Relaxed surfaces of Si2Al3 (Pmma)

Miller indices refer to the conventional cell with roughly a = 4.0 Å, b = 3.9 Å, c = 23.3 Å. A slab's termination, or an adsorbate's site, needn't be the most stable one. Unless it was free, the lattice is the bulk crystal's, which may come from another functional.

A (001) slab (12 Al and 8 Si atoms), relaxed in PBEsol:
20
Lattice="3.8996 0 0 0 3.9458 0 0 0 35.1385" pbc="T T F"
Al 0 0.986 6.902
Al 1.95 2.959 6.889
Al 0 2.959 8.943
Al 1.95 0.986 9.004
Al 1.95 2.959 10.965
Al 0 0.986 11.156
Si 0 2.959 12.822
Si 1.95 2.959 14.24
Si 1.95 0.986 15.565
Si 0 0.986 16.907
Si 0 2.959 18.231
Si 1.95 2.959 19.574
Si 1.95 0.986 20.898
Si 0 0.986 22.317
Al 0 2.959 23.982
Al 1.95 0.986 24.173
Al 1.95 2.959 26.134
Al 0 0.986 26.195
Al 1.95 0.986 28.25
Al 0 2.959 28.236

A (100) slab (36 Al and 24 Si atoms), relaxed in PBEsol:
60
Lattice="3.8996 0 0 0 23.2178 0 0 0 23.7846" pbc="T T F"
Si 0 18.27 6.638
Al 1.95 16.393 6.659
Si 1.95 2.038 6.797
Al 1.95 8.478 6.828
Al 0 10.501 6.793
Al 1.95 12.476 6.793
Al 0 14.425 6.781
Al 0 6.581 6.974
Si 0 1.053 7.657
Si 1.95 19.079 7.735
Si 1.95 3.311 8.788
Al 1.95 14.684 8.823
Al 0 16.897 8.841
Si 0 4.787 8.863
Al 0 8.597 8.92
Al 1.95 10.58 8.87
Al 0 12.602 8.864
Al 1.95 6.581 8.952
Si 0 22.356 8.983
Si 1.95 21.039 9.086
Si 1.95 1.986 10.755
Al 0 14.613 10.837
Al 1.95 16.621 10.819
Si 0 0.625 10.853
Al 0 6.366 10.917
Al 1.95 8.473 10.941
Al 0 10.565 10.913
Al 1.95 12.589 10.872
Si 0 18.476 10.915
Si 1.95 19.874 11.11
Si 1.95 3.344 12.674
Al 1.95 14.745 12.844
Si 0 4.742 12.869
Al 0 8.605 12.947
Al 1.95 10.629 12.912
Al 0 12.653 12.872
Al 0 16.852 12.868
Si 0 22.593 12.932
Al 1.95 6.597 12.965
Si 1.95 21.232 13.03
Si 1.95 2.179 14.698
Si 0 0.862 14.801
Al 1.95 16.636 14.832
Al 0 6.321 14.944
Al 0 10.615 14.921
Al 1.95 12.638 14.915
Al 0 14.621 14.865
Si 0 18.431 14.922
Al 1.95 8.534 14.961
Si 1.95 19.907 14.997
Si 1.95 4.139 16.05
Si 0 22.165 16.127
Al 0 16.637 16.811
Al 0 8.793 17.004
Al 1.95 10.742 16.991
Al 0 12.717 16.991
Al 1.95 14.74 16.957
Si 1.95 21.18 16.987
Si 0 4.948 17.147
Al 1.95 6.825 17.125
